Relaxed point defects in ZrSO (P213)

Each is one defect in a periodic cell, named by the atoms that it adds and removes. Nearby atoms may have rearranged, and its site needn't be the most stable one. Unless it was free, the lattice is the bulk crystal's, which may come from another functional.

N in place of one O atom (NO15S16Zr16, charge +3), loosely relaxed in HSE06:
48
Lattice="5.7227 -5.7227 -5.7227 5.7227 5.7227 -5.7227 5.7227 -5.7227 5.7227" pbc="T T T"
Zr 11.091 -2.368 -8.941
Zr 8.158 -0.425 -8.144
O 9.499 -1.958 -7.675
S 10.498 0.93 -7.578
S 6.686 -1.926 -6.685
S 12.429 -1.855 -6.673
O 13.386 -4.743 -6.551
O 7.737 0.839 -6.55
O 7.674 -4.891 -6.527
Zr 9.004 -3.339 -6.223
Zr 6.025 -5.419 -5.44
Zr 11.848 -5.344 -5.292
Zr 6.115 0.435 -5.322
O 10.586 -3.751 -4.89
O 4.965 -3.781 -4.81
S 9.555 -6.704 -4.739
O 4.847 1.988 -4.722
S 9.352 -1.136 -4.6
O 6.64 -6.407 -3.751
S 13.41 -3.853 -3.794
O 6.539 -0.833 -3.757
S 7.608 1.991 -3.826
O 12.32 -6.614 -3.721
S 7.92 -3.449 -3.634
Zr 11.24 -2.539 -3.368
Zr 11.037 -8.183 -3.254
Zr 5.31 -2.434 -3.231
N 9.021 -2.146 -3.168
Zr 7.989 -0.189 -2.465
Zr 8.251 -6.124 -2.418
Zr 2.476 -0.445 -2.43
O 9.492 -7.705 -1.945
O 3.753 -1.992 -1.936
S 4.77 0.926 -1.913
S 10.396 0.856 -1.924
S 10.447 -4.641 -1.839
S 12.331 -1.951 -1.005
S 6.791 -1.888 -0.963
O 7.709 -4.83 -0.847
Zr 9.032 -8.977 -0.359
Zr 3.303 -3.297 -0.38
Zr 8.959 -3.362 -0.153
Zr 6.198 -5.3 0.406
O 4.849 -3.805 0.918
S 9.526 -1.008 0.918
S 9.537 -6.71 0.98
O 6.637 -6.597 1.964
S 7.64 -3.835 1.98

N in place of one O atom (NO15S16Zr16, charge +2, atomic moments summing to 0.6 μB), loosely relaxed in HSE06:
48
Lattice="5.7227 -5.7227 -5.7227 5.7227 5.7227 -5.7227 5.7227 -5.7227 5.7227" pbc="T T T"
Zr 11.076 -2.429 -8.936
O 9.479 -1.987 -7.66
S 10.509 0.935 -7.666
S 12.414 -1.891 -6.698
O 13.399 -4.774 -6.595
O 7.747 0.859 -6.649
Zr 8.99 -3.287 -6.116
Zr 6.139 -5.336 -5.355
Zr 6.174 0.409 -5.394
Zr 11.849 -5.262 -5.294
O 10.587 -3.748 -4.825
O 4.932 1.929 -4.727
S 9.567 -1.038 -4.618
S 7.606 -3.817 -3.861
S 7.674 2 -3.927
O 6.633 -6.603 -3.781
O 12.341 -6.61 -3.792
S 13.403 -3.804 -3.84
O 6.58 -0.852 -3.802
Zr 5.314 -2.481 -3.397
Zr 11.241 -2.487 -3.337
Zr 8.04 -0.113 -2.57
Zr 13.918 -6.173 -2.477
Zr 8.168 -6.101 -2.482
Zr 2.52 -0.42 -2.44
O 9.469 -7.66 -2.02
O 3.856 -1.976 -1.998
S 10.447 -4.636 -1.896
S 10.441 0.933 -1.943
S 4.8 0.952 -1.87
N 8.512 -1.955 -1.538
S 6.898 -1.971 -1.05
S 12.397 -7.625 -0.998
S 12.394 -1.915 -1.022
O 7.668 -4.883 -0.865
O 1.99 0.866 -0.897
Zr 9.007 -8.949 -0.453
Zr 3.32 -3.286 -0.471
Zr 8.995 -3.481 -0.112
Zr 6.113 -5.347 0.406
O 10.548 -9.495 0.826
O 4.893 -3.722 0.815
S 9.553 -6.669 0.912
S 3.868 -0.966 0.895
S 9.567 -1.032 0.966
O 6.7 -6.624 1.949
S 7.598 -3.864 1.98
Zr 5.302 -2.439 2.428

N in place of one O atom (NO15S16Zr16, charge +1), relaxed in HSE06:
48
Lattice="5.7227 -5.7227 -5.7227 5.7227 5.7227 -5.7227 5.7227 -5.7227 5.7227" pbc="T T T"
Zr 11.064 -2.421 -9.019
Zr 8.177 -0.383 -8.176
O 9.491 -1.951 -7.754
S 6.723 -1.893 -6.677
S 12.422 -1.91 -6.715
O 7.708 0.903 -6.612
O 7.696 -4.821 -6.448
Zr 9.041 -3.209 -6.156
Zr 6.033 -5.409 -5.417
Zr 11.873 -5.33 -5.325
Zr 6.126 0.428 -5.338
O 10.61 -3.75 -4.889
O 4.997 -3.751 -4.82
S 9.573 -0.941 -4.818
O 4.84 1.981 -4.829
S 9.547 -6.684 -4.724
O 6.616 -6.443 -3.75
S 13.382 -3.826 -3.837
O 6.553 -0.833 -3.753
S 7.618 1.94 -3.838
O 12.344 -6.607 -3.742
S 8.024 -3.42 -3.429
Zr 11.061 -8.172 -3.261
Zr 11.055 -2.486 -3.344
Zr 5.285 -2.407 -3.201
Zr 8.095 -0.393 -2.488
Zr 8.236 -6.159 -2.413
N 9.037 -2.408 -2.404
O 9.492 -7.753 -1.95
S 10.511 -4.827 -1.873
S 4.768 -4.727 -1.897
O 3.685 -1.952 -1.949
S 10.45 0.87 -1.916
S 4.731 0.974 -1.912
S 12.31 -1.909 -0.998
S 6.621 -1.87 -0.938
O 7.705 0.889 -0.89
O 7.697 -4.891 -0.843
Zr 9.026 -9.024 -0.378
Zr 8.966 -3.353 -0.39
Zr 3.28 -3.27 -0.38
Zr 6.118 -5.319 0.421
O 4.843 -3.74 0.905
S 9.527 -1.002 0.872
S 9.531 -6.717 0.98
S 7.617 -3.826 1.929
O 6.614 -6.609 1.975
Zr 8.145 -6.102 3.296

N in place of one O atom (NO15S16Zr16, atomic moments summing to 0.7 μB), relaxed in HSE06:
48
Lattice="5.7227 -5.7227 -5.7227 5.7227 5.7227 -5.7227 5.7227 -5.7227 5.7227" pbc="T T T"
O 9.466 -1.99 -7.716
S 10.473 0.948 -7.628
S 12.404 -1.904 -6.697
O 13.419 -4.83 -6.609
O 7.697 0.879 -6.624
Zr 9.006 -3.277 -6.139
Zr 14.721 -3.278 -6.124
Zr 8.993 2.441 -6.137
Zr 6.146 -5.307 -5.313
Zr 11.852 -5.328 -5.331
Zr 6.133 0.402 -5.335
O 10.567 -3.77 -4.858
O 4.855 -3.746 -4.838
S 9.539 -0.992 -4.775
O 4.852 1.965 -4.828
O 12.326 -6.618 -3.762
S 7.647 -3.799 -3.811
S 13.353 -3.839 -3.836
O 6.589 -0.884 -3.773
S 7.625 1.908 -3.848
O 6.608 -6.598 -3.748
Zr 11.063 -2.459 -3.299
Zr 5.309 -2.446 -3.269
Zr 5.322 3.268 -3.272
Zr 8.179 -6.143 -2.453
Zr 13.895 -6.143 -2.469
Zr 8.148 -0.382 -2.464
O 9.461 -7.72 -1.982
O 3.727 -1.987 -1.985
S 10.469 -4.785 -1.905
N 9.524 -1.922 -1.92
S 4.757 0.949 -1.91
S 10.482 0.946 -1.888
S 12.406 -7.623 -0.982
S 6.672 -1.904 -0.99
S 12.388 -1.884 -0.974
O 7.685 -4.859 -0.893
O 1.984 0.881 -0.882
Zr 8.996 -3.308 -0.381
Zr 6.126 -5.324 0.393
O 4.836 -3.76 0.879
S 9.561 -0.975 0.95
S 9.54 -6.699 0.957
S 3.819 -0.986 0.954
S 7.61 -3.827 1.896
O 6.615 -6.604 1.963
Zr 5.308 -2.459 2.446
Zr 8.174 -6.132 3.262
